Relaxed structures from a DFT study of the reaction Si-O + NH3 → Si-NH2 + H-O of one molecule with one Si-O bond in fluorosilicate glass (SiOF) with 7% F (modelled as Si36F8O68)

They can include metastable forms, forms that only their symmetry keeps from distorting, and reference structures, such as a clean host or a free molecule. Many lattices were held, and may come from another functional. Learned potentials proposed many of the starting structures, and made any amorphous part.

A cell of the film after the reaction (8 F, 3 H, 1 N, 68 O and 36 Si atoms), relaxed in r2SCAN+rVV10:
116
Lattice="11.5914 -0.0916 -0.1831 -0.0939 12.4355 0.1593 -0.1826 0.161 11.8605" pbc="T T T"
O 10.74 0.668 0.228
O 5.375 3.209 0.22
O 2.363 8.626 0.221
Si 9.005 3.917 0.328
F 5.478 7.496 0.29
Si 1.091 7.636 0.351
O 1.605 6.126 0.571
Si 7.446 10.54 0.628
O 8.937 11.106 0.559
Si 10.491 11.516 0.594
O 7.934 2.734 0.651
Si 2.939 5.278 0.808
O 7.491 8.966 0.987
Si 6.462 2.79 1.313
O 2.485 3.808 1.291
Si 5.438 -0.013 1.468
Si 6.481 7.808 1.47
O 0.264 8.109 1.64
O 9.269 4.735 1.688
O 6.478 11.262 1.73
O 7.3 6.468 1.796
O 6.109 1.373 1.956
F 3.78 5.946 1.98
O 11.037 11.128 2.067
F 0.635 2.263 2.29
F 6.464 3.848 2.491
Si 8.627 5.95 2.541
Si 1.91 3.145 2.632
O 9.713 7.122 2.576
O 4.021 12.239 2.55
O 5.658 8.283 2.766
Si 11.178 7.695 2.878
O 3.048 2.169 3.206
Si 10.513 10.605 3.502
Si 3.437 0.658 3.605
O 8.915 10.892 3.649
O 1.424 4.27 3.67
O 10.925 9.061 3.69
O 0.498 6.761 3.933
O 8.32 5.553 4.077
Si 5.299 7.942 4.292
O 2.006 12.344 4.253
H 10.991 2.559 4.386
F 5.262 6.377 4.51
O 6.361 11.44 4.537
H 11.042 0.907 4.586
Si 0.631 5.302 4.628
O 3.845 8.549 4.623
O 10.725 4.641 4.68
O 11.256 11.395 4.715
O 4.496 0.73 4.825
Si 7.958 11.437 4.848
O 8.417 0.531 5.019
N 10.767 1.79 5.01
Si 9.18 4.755 5.186
O 8.557 3.265 5.265
O 6.42 8.548 5.278
Si 1.212 11.524 5.396
O 1.795 10.016 5.463
Si 9.17 1.81 5.637
Si 5.249 11.946 5.616
Si 3.274 9.473 5.82
O 1.441 5.369 6.017
O 4.251 10.745 6.004
O 8.153 10.405 6.091
Si 7.332 9.074 6.495
H -0.054 2.068 6.644
O 9.192 5.497 6.615
O 1.31 12.229 6.83
O 8.372 7.948 6.92
O 6.019 12.44 6.938
O 9.085 1.692 7.242
O 3.227 8.616 7.168
O 2.856 3.591 7.463
Si 1.998 4.952 7.474
O 0.319 2.061 7.573
Si 8.845 6.636 7.708
F 6.385 9.411 7.72
O 4.894 1.992 7.946
Si 1.091 0.723 7.978
O 2.929 6.149 8.044
Si 5.804 0.682 8.207
Si 2.586 7.705 8.323
F 0.753 4.815 8.449
O 0.974 7.859 8.351
Si 3.45 2.484 8.493
O 2.5 1.186 8.636
O 10.114 7.043 8.608
Si 8.487 2.002 8.697
O 7.669 6.112 8.682
O 7.187 1.069 8.937
O 8.016 3.54 8.857
O 10.888 9.6 9.036
Si 11.281 8.018 9.117
O 0.139 12.248 9.181
O 4.92 12.077 9.317
Si 7.414 4.831 9.622
O 3.193 8.192 9.734
O 9.595 1.655 9.807
O 3.671 3.155 9.944
O 5.827 4.697 9.889
O 1.699 10.363 10.04
Si 0.155 10.855 9.981
F 0.489 2.271 10.659
Si 2.811 9.409 10.731
Si 4.607 4.147 10.79
Si 5.082 11.504 10.803
O 0.02 7.801 10.861
Si 10.602 2.011 11.006
O 8.193 5.028 11.038
O 6.593 10.967 11.038
O 4.101 10.269 11.086
O 11.151 10.927 11.297
O 3.67 5.343 11.35
O 10.199 3.413 11.695
O 4.844 0.22 11.755
